Relaxed surfaces of Ba3O8 (P21/m)

Miller indices refer to the conventional cell with roughly a = 5.4 Å, b = 5.3 Å, c = 13.4 Å, beta = 96.8°. A slab's termination, or an adsorbate's site, needn't be the most stable one. Unless it was free, the lattice is the bulk crystal's, which may come from another functional.

A (001) slab (6 Ba and 16 O atoms, net moment 4 μB), relaxed in r2SCAN:
22
Lattice="5.3626 0 0 0 5.3397 0 0 0 27.5175" pbc="T T F"
O 0 1.335 7.897
O 2.687 4.005 7.904
Ba 2.68 1.335 8.612
O 5.362 1.335 9.227
O 2.667 4.005 9.234
O 2.683 1.335 11.254
O 0.001 4.005 11.339
Ba 0.001 1.335 12.05
Ba 2.682 4.005 12.043
O 2.683 1.335 12.734
O 0.003 4.005 12.823
O 5.36 1.335 14.694
O 2.679 4.005 14.783
Ba 2.681 1.335 15.475
Ba 5.361 4.005 15.468
O 5.362 1.335 16.179
O 2.68 4.005 16.264
O 2.696 1.335 18.283
O 0.001 4.005 18.29
Ba 2.682 4.005 18.905
O 2.676 1.335 19.614
O 0 4.005 19.621

A (010) slab (18 Ba and 48 O atoms, net moment 12 μB), relaxed in r2SCAN:
66
Lattice="5.3626 0 0 -1.5959 13.3352 0 0 0 29.1493" pbc="T T F"
O 3.75 8.598 7.113
O 2.2 5.659 7.745
Ba 2.62 1.548 7.816
O 2.453 4.367 7.759
O -0.053 0.698 7.908
O -0.062 2.174 7.937
Ba 3.722 11.503 8.012
O 1.044 12.11 8.005
Ba 1.04 8.1 8.123
O 1.042 10.633 8.058
O 3.725 8.474 8.45
O -0.084 5.758 10.011
O -0.068 4.446 10.216
Ba 2.618 5.042 10.374
O 2.636 0.916 10.455
Ba -0.043 1.595 10.503
O 2.634 2.397 10.459
O 3.723 10.786 10.623
Ba 1.045 11.509 10.641
O 3.725 12.27 10.594
O 0.877 8.667 10.748
O 1.808 7.712 10.775
O 2.849 4.506 13.081
O 1.845 5.382 13.056
O -0.004 0.887 13.219
Ba 2.677 1.661 13.161
O 0 2.372 13.169
O 1.08 10.777 13.349
Ba 3.754 11.579 13.308
O 1.074 12.258 13.3
Ba 1.038 8.109 13.43
O 3.728 8.751 13.427
O 3.727 7.429 13.519
O 0.039 5.907 15.63
O 0.038 4.584 15.723
Ba 2.728 5.226 15.719
O 2.692 1.077 15.85
Ba 0.012 1.756 15.842
O 2.687 2.558 15.8
O 3.771 12.448 15.931
O 3.767 10.963 15.98
Ba 1.09 11.674 15.989
O 1.922 7.953 16.094
O 0.917 8.829 16.068
O 2.889 4.668 18.401
O 1.959 5.623 18.375
Ba 2.721 1.826 18.508
O 0.044 2.549 18.526
O 0.042 1.066 18.555
Ba 3.809 11.74 18.646
O 1.133 10.938 18.691
O 1.131 12.42 18.694
Ba 1.149 8.293 18.776
O 3.835 8.889 18.933
O 3.851 7.577 19.138
O 0.041 4.861 20.699
Ba 2.727 5.235 21.027
O 2.723 1.225 21.144
Ba 0.044 1.832 21.138
O 2.725 2.702 21.092
O 3.829 11.161 21.212
O 3.819 12.637 21.241
Ba 1.146 11.787 21.333
O 1.567 7.676 21.404
O 1.314 8.968 21.39
O 0.017 4.737 22.037

A (100) slab (18 Ba and 48 O atoms, net moment 12 μB), relaxed in r2SCAN with the first 22 atoms held:
66
Lattice="5.3397 0 0 0 13.4303 0 0 0 30.5066" pbc="T T F"
O 1.335 4.812 13.225
Ba 4.005 5.459 13.31
O 4.005 2.819 13.639
Ba 1.335 2.016 13.717
O 4.005 1.347 13.81
O 4.005 8.223 13.788
O 1.335 12.721 14.044
O 1.335 5.845 14.067
Ba 4.005 12.051 14.138
O 1.335 11.249 14.215
Ba 1.335 8.609 14.545
O 4.005 9.256 14.63
O 4.005 6.455 15.897
O 4.005 5.141 16.06
O 1.335 3.037 16.291
Ba 4.005 2.334 16.389
O 1.335 1.563 16.471
O 4.005 13.142 16.708
Ba 1.335 12.371 16.79
O 4.005 11.668 16.888
O 1.335 9.563 17.119
O 1.335 8.25 17.282
O 1.335 4.164 7.806
Ba 4.005 4.788 8.149
O 1.335 5.544 8.159
O 4.005 7.678 8.164
O 4.005 2.194 8.383
O 4.005 0.722 8.527
Ba 1.335 1.466 8.468
O 1.335 12.138 8.751
O 1.335 10.661 8.92
Ba 4.005 11.513 8.865
O 4.005 8.687 9.084
Ba 1.335 7.997 9.196
O 4.005 5.851 10.591
O 4.005 4.522 10.773
O 1.335 2.422 10.957
O 1.335 0.945 11.123
Ba 4.005 1.713 11.075
Ba 1.335 11.722 11.448
O 4.005 12.505 11.365
O 4.005 11.028 11.524
O 1.335 8.924 11.765
O 1.335 7.607 11.912
O 1.335 5.478 18.476
Ba 4.005 6.116 18.631
Ba 1.335 2.657 19.023
O 4.005 3.492 18.988
O 4.005 2.023 19.191
O 4.005 8.716 19.225
O 1.335 6.426 19.415
O 1.335 13.339 19.422
Ba 4.005 12.628 19.455
O 1.335 11.871 19.609
Ba 1.335 9.231 19.857
O 4.005 9.878 19.938
O 4.005 7.078 21.339
O 1.335 3.653 21.45
O 4.005 5.815 21.468
O 1.335 2.214 21.741
Ba 4.005 3 21.721
O 4.005 0.421 21.956
O 4.005 12.402 22.1
Ba 1.335 13.132 22.123
O 1.335 10.328 22.586
O 1.335 9.086 22.773

A (20-1) slab (30 Ba and 80 O atoms, net moment 20 μB), relaxed in r2SCAN with the first 40 atoms held:
110
Lattice="5.3397 0 0 0 26.7585 0 0 0 28.9623" pbc="T T F"
Ba 1.335 1.488 11.94
O 4.005 2.29 12.024
O 1.335 4.325 12.014
Ba 4.005 14.864 11.95
O 1.335 15.573 11.994
Ba 4.005 4.943 12.226
O 4.005 17.681 12.186
O 4.005 19.001 12.288
O 1.335 5.171 13.045
O 4.005 7.556 13.245
O 1.335 20.484 14.002
Ba 1.335 7.784 14.063
O 1.335 21.804 14.104
O 4.005 8.401 14.276
O 1.335 10.437 14.266
Ba 4.005 11.238 14.35
O 4.005 23.912 14.296
Ba 1.335 24.621 14.34
O 1.335 11.913 14.391
O 4.005 25.393 14.413
O 1.335 0.496 14.549
Ba 4.005 1.268 14.623
O 4.005 13.975 14.571
Ba 1.335 14.65 14.613
O 1.335 1.976 14.666
O 4.005 15.451 14.697
O 1.335 17.487 14.687
O 4.005 4.084 14.859
Ba 4.005 18.104 14.899
O 4.005 5.404 14.96
O 1.335 18.332 15.717
O 4.005 20.718 15.917
O 1.335 6.888 16.675
Ba 1.335 20.946 16.736
O 1.335 8.207 16.776
O 4.005 21.563 16.948
O 1.335 23.599 16.938
O 4.005 10.315 16.969
Ba 1.335 11.024 17.012
Ba 4.005 24.4 17.022
O 4.005 8.551 7.925
O 1.335 20.944 8.463
O 1.335 22.202 8.629
Ba 1.335 8.355 8.877
O 1.335 10.903 8.945
Ba 1.335 25.118 8.988
Ba 4.005 11.731 9.094
O 1.335 12.373 9.108
O 4.005 24.384 9.088
O 4.005 25.863 9.148
O 4.005 8.902 9.242
O 1.335 17.903 9.174
O 1.335 0.901 9.27
Ba 4.005 1.675 9.275
O 4.005 14.395 9.255
Ba 1.335 15.108 9.349
O 4.005 5.894 9.446
O 4.005 15.866 9.416
O 1.335 2.364 9.475
O 4.005 4.596 9.476
Ba 4.005 18.464 9.634
O 1.335 18.912 10.143
O 4.005 21.171 10.513
O 1.335 7.361 11.338
Ba 1.335 21.327 11.365
O 1.335 8.688 11.481
O 1.335 23.968 11.544
O 4.005 10.774 11.603
O 4.005 21.907 11.625
Ba 1.335 11.453 11.679
O 4.005 12.251 11.743
Ba 4.005 24.81 11.673
O 1.335 25.447 11.661
O 4.005 0.821 11.852
O 1.335 14.096 11.852
O 4.005 11.793 17.111
O 1.335 25.068 17.11
O 1.335 13.638 17.219
O 4.005 0.442 17.301
Ba 1.335 1.078 17.289
O 1.335 3.982 17.337
Ba 4.005 14.436 17.283
O 4.005 1.92 17.419
O 1.335 15.114 17.36
O 4.005 17.201 17.481
Ba 4.005 4.562 17.597
O 4.005 18.527 17.624
O 1.335 4.718 18.449
O 4.005 6.977 18.819
Ba 1.335 7.424 19.328
O 1.335 10.022 19.547
O 1.335 19.995 19.516
O 1.335 21.293 19.487
O 4.005 23.525 19.487
Ba 4.005 10.781 19.614
O 1.335 11.493 19.707
O 1.335 16.986 19.721
Ba 1.335 24.214 19.687
O 4.005 24.988 19.692
O 1.335 0.026 19.814
O 4.005 7.986 19.788
O 1.335 1.505 19.874
O 4.005 13.515 19.854
Ba 1.335 14.158 19.868
Ba 4.005 0.77 19.974
O 4.005 14.986 20.017
Ba 4.005 17.534 20.085
O 4.005 3.687 20.333
O 4.005 4.944 20.5
O 1.335 17.338 21.037

A (201) slab (30 Ba and 80 O atoms, net moment 20 μB), relaxed in r2SCAN with the first 44 atoms held:
110
Lattice="5.3397 0 0 0 28.0086 0 0 0 29.5844" pbc="T T F"
O 4.005 13.937 12.532
O 1.335 27.84 12.55
Ba 1.335 13.195 12.758
Ba 4.005 27.201 12.769
O 4.005 7.218 13.006
O 4.005 12.524 12.988
O 1.335 26.428 12.997
O 1.335 19.92 13.248
Ba 4.005 20.571 13.209
O 4.005 23.375 13.153
O 4.005 5.959 13.416
O 1.335 10.502 13.615
Ba 1.335 23.899 13.822
O 4.005 24.55 13.783
O 1.335 21.094 13.878
O 1.335 3.937 14.043
O 1.335 9.243 14.025
O 4.005 18.042 14.034
Ba 4.005 3.266 14.273
Ba 1.335 17.269 14.263
O 1.335 2.524 14.5
O 4.005 16.629 14.482
O 4.005 0.751 15.085
O 1.335 14.655 15.103
Ba 1.335 0.01 15.311
Ba 4.005 14.015 15.322
O 1.335 13.242 15.55
O 4.005 27.347 15.542
O 4.005 22.041 15.56
O 4.005 10.19 15.706
O 1.335 6.734 15.801
Ba 4.005 7.386 15.762
O 4.005 20.782 15.969
O 1.335 25.325 16.168
O 4.005 11.365 16.336
O 1.335 7.909 16.432
Ba 1.335 10.713 16.376
O 4.005 4.856 16.588
O 1.335 18.761 16.596
O 1.335 24.067 16.578
Ba 1.335 4.084 16.816
Ba 4.005 18.089 16.826
O 4.005 3.444 17.035
O 1.335 17.347 17.053
O 1.335 19.261 7.631
O 4.005 5.466 7.855
O 1.335 17.934 7.97
O 4.005 4.263 8.276
Ba 4.005 18.717 8.289
O 4.005 16.3 8.992
O 1.335 2.26 9.064
Ba 4.005 1.568 9.185
Ba 1.335 15.516 9.244
O 1.335 0.87 9.496
O 4.005 14.904 9.463
O 1.335 13.009 10.015
O 4.005 27.154 10.025
Ba 1.335 26.381 10.22
Ba 4.005 12.385 10.299
O 4.005 8.594 10.36
O 4.005 20.318 10.414
O 1.335 11.617 10.509
O 4.005 25.784 10.563
Ba 4.005 5.777 10.669
O 1.335 6.505 10.748
O 1.335 5.148 10.838
O 4.005 19.068 10.878
O 1.335 23.657 11.027
O 4.005 9.746 11.11
Ba 1.335 9.13 11.299
O 4.005 3.219 11.417
O 1.335 17.089 11.427
O 1.335 22.442 11.434
Ba 1.335 2.507 11.725
Ba 4.005 16.443 11.741
O 4.005 1.813 11.883
O 1.335 15.69 11.926
O 1.335 1.463 17.701
O 4.005 15.594 17.659
Ba 1.335 14.841 17.843
Ba 4.005 0.769 17.86
O 1.335 0.057 18.168
O 4.005 8.842 18.15
O 4.005 14.195 18.157
Ba 4.005 22.154 18.286
O 1.335 21.538 18.475
O 4.005 7.627 18.558
O 1.335 12.216 18.706
O 4.005 26.136 18.747
O 4.005 24.779 18.836
Ba 1.335 25.507 18.915
O 1.335 5.501 19.021
O 4.005 19.667 19.076
O 1.335 10.966 19.171
O 1.335 22.69 19.225
Ba 1.335 18.899 19.285
Ba 4.005 4.904 19.365
O 1.335 4.13 19.559
O 4.005 18.275 19.57
O 4.005 2.405 20.088
O 1.335 16.381 20.122
Ba 4.005 15.768 20.341
Ba 1.335 1.708 20.399
O 4.005 1.015 20.52
O 1.335 14.984 20.593
Ba 1.335 12.567 21.296
O 1.335 27.021 21.309
O 4.005 13.35 21.614
O 1.335 25.819 21.73
O 4.005 12.023 21.953

A (021) slab (30 Ba and 80 O atoms, net moment 20 μB), relaxed in r2SCAN with the first 44 atoms held:
110
Lattice="5.3626 0 0 -3.1918 27.1996 0 0 0 29.7231" pbc="T T F"
O 2.675 0.753 12.447
O -1.588 14.253 12.427
Ba -0.003 1.413 12.579
Ba 1.093 15.015 12.58
O 2.67 2.205 12.738
O -1.585 15.709 12.718
O -0.01 4.185 13.134
O 1.249 17.794 13.136
Ba 2.684 4.814 13.26
O 0.29 18.702 13.318
O -0.004 5.483 13.394
O 2.174 20.669 13.711
O 1.88 7.449 13.788
Ba -0.513 21.337 13.845
O 0.922 8.357 13.969
O 2.18 21.966 13.971
O 3.755 10.442 14.387
O -0.499 23.946 14.368
Ba 1.078 11.136 14.526
Ba 2.174 24.738 14.526
O 3.759 11.898 14.678
O -0.505 25.399 14.658
O 0.008 0.129 15.045
O 1.079 13.828 15.065
Ba 2.689 0.891 15.197
Ba -1.599 14.489 15.197
O 0.011 1.585 15.336
O 1.074 15.281 15.356
O 2.845 3.67 15.754
O -1.606 17.261 15.752
O 1.886 4.578 15.936
Ba 1.088 17.89 15.878
O -1.6 18.558 16.012
O 3.77 6.545 16.329
O 0.285 20.525 16.406
Ba 1.083 7.213 16.463
O 3.776 7.843 16.589
O -0.674 21.433 16.587
O 1.097 9.822 16.985
O 2.16 23.518 17.005
Ba 3.77 10.614 17.144
Ba -0.518 24.212 17.144
O 1.091 11.275 17.276
O 2.163 24.974 17.296
O -0.43 18.359 8.026
O -0.258 19.61 8.023
O 1.98 21.729 8.436
O 1.963 23.064 8.411
Ba -0.719 22.329 8.885
O 3.802 11.702 9.172
O -0.603 24.929 9.218
Ba 1.12 12.526 9.274
Ba 2.103 25.813 9.367
O 3.803 13.139 9.535
O -0.588 26.393 9.461
O -0.061 1.095 9.846
O 1.123 15.005 9.836
Ba 2.637 1.912 9.961
Ba -1.552 15.711 10.033
O -0.058 2.531 10.194
O 1.142 16.402 10.295
O 3.845 8.708 10.352
O -1.564 18.422 10.377
O -1.525 19.779 10.444
O 2.522 4.628 10.551
Ba 1.117 18.98 10.697
O 2.067 5.843 10.781
O 0.266 21.538 11.222
Ba 1.16 8.287 11.295
O -0.696 22.48 11.449
O 1.117 10.867 11.54
O 3.841 8.721 11.698
O 2.142 24.53 11.736
Ba 3.793 11.651 11.855
O 1.116 12.297 11.929
Ba -0.537 25.232 11.914
O 2.147 25.989 12.028
O 3.791 13.238 17.695
Ba 1.112 13.995 17.809
O -0.541 26.93 17.794
Ba -0.027 0.376 17.869
O -0.074 3.306 18.026
O -1.567 14.697 17.987
O 2.649 1.16 18.184
O 1.271 16.747 18.274
Ba 2.607 3.74 18.429
O 0.309 17.689 18.501
O 1.7 6.184 18.942
Ba -0.542 20.247 19.026
O 1.245 7.399 19.172
O 2.1 19.448 19.279
O 2.139 20.805 19.346
O -0.078 3.32 19.371
O -0.567 22.825 19.428
O 3.824 9.496 19.529
Ba 2.127 23.516 19.69
Ba 1.13 10.115 19.762
O 3.827 10.932 19.877
O -0.548 24.222 19.887
O 2.134 26.088 20.188
O 1.163 12.834 20.262
Ba -1.528 13.414 20.357
Ba -0.545 26.701 20.449
O 1.178 14.298 20.505
O -0.036 0.325 20.551
Ba 1.294 16.898 20.838
O -1.389 16.163 21.313
O -1.405 17.498 21.287
O 0.833 19.617 21.7
O 1.005 20.868 21.697

A (011) slab (18 Ba and 48 O atoms, net moment 12 μB), relaxed in r2SCAN:
66
Lattice="5.3626 0 0 -1.5959 14.3645 0 0 0 29.9908" pbc="T T F"
O 1.15 6.121 7.982
O 3.762 13.748 7.966
Ba 2.664 0.182 8.231
O 1.322 7.356 8.164
O -0.008 0.748 8.554
O 3.511 9.295 9.109
O 2.699 2.527 9.238
Ba 0.028 3.182 9.53
O 3.495 10.572 9.501
Ba 0.812 9.798 9.618
O 2.716 3.83 9.921
O 1.027 12.513 10.171
O 0.021 5.819 10.305
O 0.053 7.151 10.578
Ba 3.721 13.26 10.585
Ba 2.701 6.302 10.725
O 1.029 13.87 10.789
O 0.008 1.391 11.611
O 1.833 8.688 11.789
Ba 2.696 2.082 11.949
O 0.014 2.762 12.189
O 0.938 9.64 12.189
O 3.762 11.623 12.838
O 2.91 4.762 12.943
Ba 1.076 12.268 13.092
O 1.888 5.565 13.251
O 3.761 13.004 13.384
O 3.741 7.409 14.123
O 2.689 0.436 14.167
Ba 1.055 8.04 14.345
Ba 0.008 1.08 14.402
O 3.75 8.646 14.594
O 2.682 1.822 14.695
O 1.084 10.557 15.296
O 0.017 3.734 15.397
Ba 2.711 4.339 15.646
Ba 3.759 11.3 15.588
O 1.078 11.943 15.824
O 0.025 4.971 15.868
O 3.772 13.74 16.606
O 1.879 6.814 16.74
Ba 2.69 0.112 16.899
O 0.857 7.617 17.048
O 0.005 0.757 17.153
O 2.829 2.739 17.802
O 3.752 9.618 17.802
Ba 1.071 10.298 18.041
O 1.933 3.691 18.202
O 3.758 10.989 18.38
O 1.142 12.874 19.202
Ba 1.066 6.078 19.266
O 3.714 5.228 19.413
Ba 3.812 13.484 19.405
O 3.746 6.56 19.686
O 1.144 14.231 19.82
O 1.051 8.55 20.07
Ba 2.955 2.581 20.373
O 0.272 1.807 20.489
Ba 3.738 9.198 20.461
O 1.068 9.852 20.753
O 0.256 3.084 20.882
O 3.775 11.631 21.437
O 2.444 5.023 21.827
Ba 1.103 12.197 21.76
O 2.617 6.258 22.009
O 3.772 12.996 22.025

A (10-1) slab (18 Ba and 48 O atoms, net moment 12 μB), relaxed in r2SCAN:
66
Lattice="5.3397 0 0 0 13.8569 0 0 0 30.7079" pbc="T T F"
O 4.005 1.967 7.903
Ba 1.335 2.722 8.13
O 4.005 3.343 8.456
O 1.335 5.385 8.482
O 1.335 8.216 8.505
O 1.335 9.453 8.801
Ba 4.005 5.757 9.13
O 1.335 5.99 9.736
Ba 1.335 12.124 9.7
O 4.005 11.383 9.763
O 1.335 0.88 10.075
O 4.005 12.814 10.14
Ba 4.005 1.501 10.52
O 4.005 8.182 10.588
O 1.335 2.235 10.691
Ba 1.335 8.119 11.389
O 4.005 4.385 11.453
O 4.005 5.66 11.826
O 4.005 8.613 11.852
O 1.335 10.683 12.035
Ba 4.005 11.424 12.377
O 1.335 12.121 12.394
O 4.005 0.246 13.068
Ba 1.335 0.905 13.159
O 4.005 1.681 13.439
O 1.335 3.695 13.813
O 1.335 6.775 13.769
O 1.335 8.054 14.117
Ba 4.005 4.228 14.179
O 4.005 10.044 14.846
Ba 1.335 10.75 14.91
O 1.335 4.309 14.996
O 4.005 11.481 15.222
O 1.335 13.318 15.486
O 4.005 6.632 15.712
Ba 4.005 0.191 15.797
O 1.335 0.897 15.862
Ba 1.335 6.714 16.529
O 4.005 2.888 16.591
O 4.005 4.166 16.939
O 4.005 7.247 16.895
O 1.335 9.261 17.269
Ba 4.005 10.036 17.549
O 1.335 10.695 17.64
O 4.005 12.678 18.313
Ba 1.335 13.375 18.331
O 4.005 0.258 18.673
O 1.335 2.329 18.856
O 1.335 5.282 18.882
Ba 4.005 2.822 19.319
O 1.335 6.556 19.255
O 4.005 8.707 20.016
O 1.335 2.759 20.119
Ba 1.335 9.441 20.188
O 4.005 10.062 20.633
O 1.335 11.985 20.568
O 1.335 13.416 20.945
O 4.005 4.952 20.972
Ba 4.005 12.674 21.008
Ba 1.335 5.184 21.578
O 4.005 1.488 21.907
O 4.005 2.726 22.203
O 4.005 5.556 22.226
O 1.335 7.599 22.252
Ba 4.005 8.22 22.578
O 1.335 8.975 22.805

A (201) slab (30 Ba and 80 O atoms, net moment 20 μB), relaxed in r2SCAN with the first 42 atoms held:
110
Lattice="5.3397 0 0 0 28.0086 0 0 0 29.5844" pbc="T T F"
Ba 1.335 13.195 12.758
Ba 4.005 27.201 12.769
O 4.005 7.218 13.006
O 4.005 12.524 12.988
O 1.335 26.428 12.997
O 1.335 19.92 13.248
Ba 4.005 20.571 13.209
O 4.005 23.375 13.153
O 4.005 5.959 13.416
O 1.335 10.502 13.615
Ba 1.335 23.899 13.822
O 4.005 24.55 13.783
O 1.335 21.094 13.878
O 1.335 3.937 14.043
O 1.335 9.243 14.025
O 4.005 18.042 14.034
Ba 4.005 3.266 14.273
Ba 1.335 17.269 14.263
O 1.335 2.524 14.5
O 4.005 16.629 14.482
O 4.005 0.751 15.085
O 1.335 14.655 15.103
Ba 1.335 0.01 15.311
Ba 4.005 14.015 15.322
O 1.335 13.242 15.55
O 4.005 27.347 15.542
O 4.005 22.041 15.56
O 4.005 10.19 15.706
O 1.335 6.734 15.801
Ba 4.005 7.386 15.762
O 4.005 20.782 15.969
O 1.335 25.325 16.168
O 4.005 11.365 16.336
O 1.335 7.909 16.432
Ba 1.335 10.713 16.376
O 4.005 4.856 16.588
O 1.335 18.761 16.596
O 1.335 24.067 16.578
Ba 1.335 4.084 16.816
Ba 4.005 18.089 16.826
O 4.005 3.444 17.035
O 1.335 17.347 17.053
O 4.005 5.446 7.858
O 4.005 4.245 8.279
O 4.005 16.216 9.026
O 1.335 2.245 9.061
Ba 4.005 1.546 9.183
Ba 1.335 15.499 9.257
O 1.335 0.858 9.492
O 4.005 14.815 9.487
O 1.335 12.984 10.02
O 4.005 27.136 10.019
Ba 1.335 26.348 10.203
Ba 4.005 12.392 10.291
O 4.005 20.319 10.333
O 4.005 8.589 10.37
O 1.335 11.593 10.515
O 4.005 25.774 10.575
Ba 4.005 5.762 10.673
O 1.335 6.498 10.748
O 4.005 19.114 10.691
O 1.335 5.14 10.838
O 1.335 23.622 11.035
O 4.005 9.715 11.143
Ba 1.335 9.131 11.296
O 4.005 3.21 11.413
O 1.335 17.091 11.44
O 1.335 22.413 11.459
Ba 1.335 2.499 11.724
Ba 4.005 16.449 11.673
O 4.005 1.808 11.887
O 1.335 15.683 11.914
O 4.005 13.933 12.534
O 1.335 27.818 12.489
O 4.005 15.577 17.641
O 1.335 1.463 17.699
Ba 4.005 0.77 17.862
Ba 1.335 14.834 17.853
O 4.005 8.843 18.095
O 4.005 14.171 18.117
O 1.335 0.054 18.156
Ba 4.005 22.124 18.295
O 1.335 21.542 18.479
O 4.005 7.636 18.66
O 1.335 12.172 18.679
O 4.005 26.126 18.742
O 4.005 24.772 18.844
Ba 1.335 25.514 18.912
O 1.335 5.505 19.017
O 4.005 19.675 19.083
O 1.335 10.919 19.189
O 1.335 22.69 19.214
Ba 1.335 18.849 19.302
Ba 4.005 4.881 19.351
O 1.335 4.132 19.549
O 4.005 18.269 19.545
O 4.005 2.405 20.087
O 1.335 16.395 20.118
Ba 1.335 1.703 20.4
Ba 4.005 15.668 20.372
O 4.005 1.009 20.511
Ba 4.005 9.565 20.635
O 1.335 14.997 20.568
O 1.335 8.633 21.064
O 4.005 11.898 21.337
Ba 1.335 12.602 21.341
O 1.335 27.021 21.303
O 4.005 13.319 21.631
O 1.335 25.817 21.721
O 1.335 9.774 21.758

A (021) slab (30 Ba and 80 O atoms, net moment 20 μB), relaxed in r2SCAN with the first 40 atoms held:
110
Lattice="5.3626 0 0 -3.1918 27.1996 0 0 0 28.572" pbc="T T F"
Ba -0.003 1.413 12.004
Ba 1.093 15.015 12.004
O -1.585 15.709 12.143
O 2.67 2.205 12.162
O -0.01 4.185 12.558
O 1.249 17.794 12.56
Ba 2.684 4.814 12.684
O 0.29 18.702 12.742
O -0.004 5.483 12.818
O 2.174 20.669 13.136
O 1.88 7.449 13.212
Ba -0.513 21.337 13.27
O 0.922 8.357 13.394
O 2.18 21.966 13.396
O 3.755 10.442 13.811
O -0.499 23.946 13.792
Ba 1.078 11.136 13.95
Ba 2.174 24.738 13.951
O 3.759 11.898 14.103
O -0.505 25.399 14.083
O 0.008 0.129 14.469
O 1.079 13.828 14.489
Ba 2.689 0.891 14.622
Ba -1.599 14.489 14.621
O 0.011 1.585 14.761
O 1.074 15.281 14.78
O 2.845 3.67 15.178
O -1.606 17.261 15.176
Ba 1.088 17.89 15.302
O 1.886 4.578 15.36
O -1.6 18.558 15.436
O 3.77 6.545 15.754
O 0.285 20.525 15.83
Ba 1.083 7.213 15.888
O 3.776 7.843 16.014
O -0.674 21.433 16.012
O 1.097 9.822 16.41
O 2.16 23.518 16.429
Ba 3.77 10.614 16.568
Ba -0.518 24.212 16.568
O 1.125 8.341 7.757
O 1.854 21.652 7.859
O 1.811 22.987 7.933
O 1.187 9.548 8.114
Ba -0.848 22.314 8.481
O -0.664 24.917 8.633
O 3.787 11.602 8.664
Ba 1.108 12.334 8.714
Ba 2.069 25.764 8.787
O 3.789 13.048 8.914
O -0.632 26.377 8.883
O -1.555 19.53 9.045
O -0.097 1.07 9.229
Ba 2.612 1.836 9.35
O 1.106 14.93 9.272
Ba -1.577 15.546 9.457
O -0.088 2.488 9.583
O 1.102 16.364 9.64
O -1.561 18.328 9.666
O 2.426 4.564 9.939
O 1.686 5.608 10.13
Ba 1.125 18.958 10.137
O 0.101 21.262 10.626
O 3.823 7.569 10.672
Ba 1.136 8.224 10.676
O 3.82 8.898 10.719
O -0.538 22.505 10.941
O 1.106 10.882 11.101
O 2.157 24.544 11.163
Ba 3.785 11.641 11.325
Ba -0.523 25.169 11.342
O 1.107 12.333 11.402
O 2.157 26.002 11.445
O 2.672 0.761 11.824
O -1.584 14.261 11.822
O 1.095 11.267 16.748
O 2.159 24.966 16.75
O 3.78 13.225 17.127
Ba -0.018 0.386 17.247
Ba 1.098 14.058 17.23
O -0.532 26.894 17.17
O -1.582 14.683 17.409
O 2.66 1.145 17.471
O 1.113 16.722 17.631
O -0.053 3.129 17.853
Ba 2.631 3.804 17.896
O -0.056 4.459 17.9
O 0.473 17.965 17.946
O 2.081 6.42 18.442
Ba -0.55 20.269 18.435
O 1.341 7.464 18.633
O 2.136 20.899 18.906
O -0.527 22.863 18.932
O 3.855 9.54 18.989
Ba 2.152 23.681 19.115
Ba 1.155 10.191 19.222
O 3.864 10.957 19.343
O -0.531 24.297 19.3
O 2.13 19.696 19.527
O 1.206 12.85 19.689
O 2.148 26.179 19.658
Ba -1.494 13.463 19.785
O -0.02 0.426 19.908
O 1.239 14.31 19.939
Ba -0.533 26.893 19.858
Ba 1.423 16.913 20.091
O 2.579 2.48 20.458
O -1.236 16.239 20.639
O -1.279 17.575 20.713
O 2.641 3.686 20.815

A (021) slab (30 Ba and 80 O atoms, net moment 20 μB), relaxed in r2SCAN with the first 40 atoms held:
110
Lattice="5.3626 0 0 -3.1918 27.1996 0 0 0 28.572" pbc="T T F"
Ba -0.003 1.413 12.004
Ba 1.093 15.015 12.004
O -1.585 15.709 12.143
O 2.67 2.205 12.162
O -0.01 4.185 12.558
O 1.249 17.794 12.56
Ba 2.684 4.814 12.684
O 0.29 18.702 12.742
O -0.004 5.483 12.818
O 2.174 20.669 13.136
O 1.88 7.449 13.212
Ba -0.513 21.337 13.27
O 0.922 8.357 13.394
O 2.18 21.966 13.396
O 3.755 10.442 13.811
O -0.499 23.946 13.792
Ba 1.078 11.136 13.95
Ba 2.174 24.738 13.951
O 3.759 11.898 14.103
O -0.505 25.399 14.083
O 0.008 0.129 14.469
O 1.079 13.828 14.489
Ba 2.689 0.891 14.622
Ba -1.599 14.489 14.621
O 0.011 1.585 14.761
O 1.074 15.281 14.78
O 2.845 3.67 15.178
O -1.606 17.261 15.176
Ba 1.088 17.89 15.302
O 1.886 4.578 15.36
O -1.6 18.558 15.436
O 3.77 6.545 15.754
O 0.285 20.525 15.83
Ba 1.083 7.213 15.888
O 3.776 7.843 16.014
O -0.674 21.433 16.012
O 1.097 9.822 16.41
O 2.16 23.518 16.429
Ba 3.77 10.614 16.568
Ba -0.518 24.212 16.568
O 0.904 8.388 7.781
O 1.858 21.655 7.853
O 1.815 22.991 7.927
O 1.192 9.57 8.127
Ba -0.843 22.319 8.474
O -0.662 24.917 8.632
O 3.787 11.614 8.668
Ba 1.11 12.332 8.717
Ba 2.07 25.766 8.783
O 3.791 13.057 8.912
O -0.63 26.377 8.883
O -1.551 19.537 9.045
O -0.094 1.071 9.222
O 1.107 14.937 9.273
Ba 2.614 1.85 9.351
Ba -1.575 15.553 9.458
O -0.085 2.485 9.581
O 1.104 16.371 9.642
O -1.558 18.337 9.672
O 2.463 4.557 9.951
Ba 1.129 18.96 10.138
O 1.703 5.591 10.154
O 0.105 21.27 10.625
O 3.833 7.573 10.677
Ba 1.146 8.216 10.664
O 3.83 8.902 10.726
O -0.549 22.503 10.939
O 1.11 10.89 11.104
O 2.156 24.545 11.16
Ba 3.787 11.638 11.332
Ba -0.525 25.174 11.341
O 1.108 12.34 11.406
O 2.156 26.002 11.443
O 2.672 0.761 11.822
O -1.583 14.262 11.82
O 1.095 11.267 16.75
O 2.158 24.965 16.752
O 3.782 13.225 17.129
Ba -0.02 0.389 17.24
Ba 1.099 14.053 17.231
O -0.534 26.887 17.166
O -1.581 14.682 17.412
O 2.656 1.138 17.468
O 1.124 16.724 17.633
O -0.063 3.125 17.846
Ba 2.621 3.811 17.908
O -0.066 4.454 17.895
O 0.47 17.957 17.947
O 2.064 6.436 18.418
Ba -0.554 20.267 18.434
O 1.304 7.47 18.621
O 2.133 20.89 18.9
O -0.529 22.856 18.93
O 3.851 9.543 18.991
Ba 2.15 23.673 19.114
Ba 1.153 10.178 19.221
O -0.532 24.29 19.299
O 3.861 10.956 19.35
O 2.126 19.69 19.527
O 1.205 12.85 19.689
O 2.147 26.17 19.66
Ba -1.496 13.461 19.789
O -0.02 0.413 19.904
O 1.237 14.31 19.94
Ba -0.535 26.895 19.855
Ba 1.418 16.908 20.098
O 2.575 2.457 20.445
O -1.24 16.236 20.645
O -1.283 17.572 20.719
O 2.863 3.639 20.791
